Relaxed structures: Im-3m Li(110) on P4/mmm MnPt(101)

12 cells of Li(110) on 4 of MnPt(101), with [1-10] along [13-1]; the film is strained by +4.8% and −2.8% in the plane and −2.1% along its normal. The learned potential PET-MAD placed the film on the substrate, for up to three pairs of terminations. DFT then relaxed up to 6 Å on each side of the interface, with the rest of the substrate held and the rest of the film rigid, and the same atoms of each slab alone.

The interface (Li60Mn48Pt48), relaxed in r2SCAN+rVV10:
156
Lattice="-0.4904 9.639 0 -10.8224 0 0 0 0 36" pbc="T T F"
Mn -10.328 0.303 6.564
Pt -7.622 0.303 6.564
Mn -4.917 0.303 6.564
Pt -2.211 0.303 6.564
Pt -9.098 2.713 6.564
Mn -6.392 2.713 6.564
Pt -3.686 2.713 6.564
Mn -0.981 2.713 6.564
Pt -10.573 5.122 6.564
Mn -7.867 5.122 6.564
Pt -5.162 5.122 6.564
Mn -2.456 5.122 6.564
Mn -9.343 7.532 6.564
Pt -6.637 7.532 6.564
Mn -3.931 7.532 6.564
Pt -1.226 7.532 6.564
Mn -8.852 1.206 8.798
Pt -6.147 1.206 8.798
Mn -3.441 1.206 8.798
Pt -0.735 1.206 8.798
Mn -10.328 3.616 8.798
Pt -7.622 3.616 8.798
Mn -4.917 3.616 8.798
Pt -2.211 3.616 8.798
Pt -9.098 6.026 8.798
Mn -6.392 6.026 8.798
Pt -3.686 6.026 8.798
Mn -0.981 6.026 8.798
Pt -10.573 8.435 8.798
Mn -7.867 8.435 8.798
Pt -5.162 8.435 8.798
Mn -2.456 8.435 8.798
Pt -10.083 2.11 11.032
Mn -7.377 2.11 11.032
Pt -4.671 2.11 11.032
Mn -1.966 2.11 11.032
Mn -8.852 4.519 11.032
Pt -6.147 4.519 11.032
Mn -3.441 4.519 11.032
Pt -0.735 4.519 11.032
Mn -10.328 6.929 11.032
Pt -7.622 6.929 11.032
Mn -4.917 6.929 11.032
Pt -2.211 6.929 11.032
Pt -9.098 9.339 11.032
Mn -6.392 9.339 11.032
Pt -3.686 9.339 11.032
Mn -0.981 9.339 11.032
Mn -4.432 0.6 13.247
Mn -5.906 3.008 13.246
Mn -7.38 5.414 13.246
Mn -3.447 7.828 13.25
Mn -9.845 0.594 13.257
Pt -7.144 0.594 13.266
Pt -1.736 0.596 13.264
Pt -8.621 2.998 13.262
Pt -3.213 3.008 13.268
Mn -0.501 3.006 13.256
Pt -10.095 5.409 13.26
Pt -4.683 5.416 13.269
Mn -1.975 5.418 13.253
Mn -8.856 7.824 13.251
Pt -6.157 7.825 13.268
Pt -0.747 7.822 13.262
Mn -8.366 1.479 15.545
Pt -5.658 1.509 15.464
Mn -2.963 1.521 15.539
Pt -0.262 1.491 15.473
Mn -9.841 3.887 15.528
Pt -7.135 3.901 15.459
Pt -1.743 3.915 15.472
Pt -8.608 6.303 15.459
Mn -5.898 6.322 15.537
Pt -3.205 6.333 15.476
Mn -0.486 6.312 15.522
Pt -10.085 8.713 15.473
Mn -7.378 8.728 15.536
Pt -4.671 8.744 15.47
Mn -1.966 8.736 15.524
Mn -4.438 3.928 15.555
Mn -5.361 0.059 17.669
Mn -6.855 2.408 17.668
Mn -1.442 2.444 17.698
Pt -11.053 4.8 17.735
Mn -8.331 4.767 17.667
Mn -2.935 4.898 17.721
Mn -9.771 7.161 17.704
Mn -4.394 7.322 17.71
Pt -1.674 7.251 17.739
Mn -11.252 9.613 17.7
Pt -2.644 0.061 17.766
Pt -9.582 2.361 17.776
Pt -4.146 2.476 17.812
Pt -5.643 4.862 17.804
Pt -7.088 7.225 17.754
Pt -8.57 9.589 17.805
Li -3.852 0.963 19.887
Li -8.259 1.466 19.886
Li -5.633 3.365 19.908
Li -9.977 3.799 19.871
Li -7.543 5.937 19.949
Li -0.928 6.026 19.873
Li -2.543 8.357 19.878
Li -6.951 8.675 19.899
Li -0.605 1.245 20.024
Li -2.65 3.491 20.015
Li -4.604 5.962 20.008
Li -9.923 8.512 20.017
Li -4.61 8.424 22.349
Li -6 1.216 22.387
Li -7.888 3.627 22.387
Li -9.806 6.044 22.401
Li -9.646 1.232 22.548
Li -2.402 1.205 22.548
Li -0.746 3.632 22.491
Li -2.651 6.039 22.46
Li -0.951 8.455 22.513
Li -4.311 3.64 22.587
Li -6.248 6.04 22.625
Li -8.212 8.466 22.599
Li -7.818 1.248 24.928
Li -4.211 1.248 24.928
Li -0.603 1.248 24.928
Li -9.745 3.658 24.928
Li -6.137 3.658 24.928
Li -2.53 3.658 24.928
Li -8.064 6.068 24.928
Li -4.456 6.068 24.928
Li -0.849 6.068 24.928
Li -9.99 8.477 24.928
Li -6.382 8.477 24.928
Li -2.775 8.477 24.928
Li -9.622 1.236 27.304
Li -6.014 1.236 27.304
Li -2.407 1.236 27.304
Li -7.941 3.646 27.304
Li -4.333 3.646 27.304
Li -0.726 3.646 27.304
Li -9.867 6.055 27.304
Li -6.26 6.055 27.304
Li -2.652 6.055 27.304
Li -8.186 8.465 27.304
Li -4.579 8.465 27.304
Li -0.971 8.465 27.304
Li -7.82 1.251 29.628
Li -4.212 1.251 29.628
Li -0.605 1.251 29.628
Li -9.746 3.661 29.628
Li -6.138 3.661 29.628
Li -2.531 3.661 29.628
Li -8.065 6.07 29.628
Li -4.457 6.07 29.628
Li -0.85 6.07 29.628
Li -9.991 8.48 29.628
Li -6.384 8.48 29.628
Li -2.776 8.48 29.628

The strained slab of Im-3m Li(110) alone (Li60), relaxed in r2SCAN+rVV10:
60
Lattice="-0.4904 9.639 0 -10.8224 0 0 0 0 22.4" pbc="T T F"
Li -7.854 1.261 6.502
Li -4.247 1.261 6.502
Li -0.639 1.261 6.502
Li -9.78 3.671 6.502
Li -6.173 3.671 6.502
Li -2.566 3.671 6.502
Li -8.099 6.081 6.502
Li -4.492 6.081 6.502
Li -0.884 6.081 6.502
Li -10.026 8.491 6.502
Li -6.418 8.491 6.502
Li -2.811 8.491 6.502
Li -9.656 1.248 8.825
Li -6.049 1.248 8.825
Li -2.441 1.248 8.825
Li -7.975 3.658 8.825
Li -4.367 3.658 8.825
Li -0.76 3.658 8.825
Li -9.901 6.068 8.825
Li -6.294 6.068 8.825
Li -2.686 6.068 8.825
Li -8.22 8.477 8.825
Li -4.613 8.477 8.825
Li -1.005 8.477 8.825
Li -7.853 1.257 11.197
Li -4.245 1.257 11.197
Li -0.638 1.257 11.197
Li -9.779 3.667 11.197
Li -6.172 3.667 11.197
Li -2.564 3.667 11.197
Li -8.098 6.077 11.197
Li -4.49 6.077 11.197
Li -0.883 6.077 11.197
Li -10.024 8.487 11.197
Li -6.417 8.487 11.197
Li -2.809 8.487 11.197
Li -9.656 1.245 13.574
Li -6.049 1.245 13.574
Li -2.441 1.245 13.574
Li -7.975 3.655 13.574
Li -4.368 3.655 13.574
Li -0.76 3.655 13.574
Li -9.902 6.065 13.574
Li -6.294 6.065 13.574
Li -2.687 6.065 13.574
Li -8.22 8.475 13.574
Li -4.613 8.475 13.574
Li -1.005 8.475 13.574
Li -7.854 1.26 15.898
Li -4.246 1.26 15.898
Li -0.639 1.26 15.898
Li -9.78 3.67 15.898
Li -6.173 3.67 15.898
Li -2.565 3.67 15.898
Li -8.099 6.08 15.898
Li -4.492 6.08 15.898
Li -0.884 6.08 15.898
Li -10.025 8.489 15.898
Li -6.418 8.489 15.898
Li -2.81 8.489 15.898
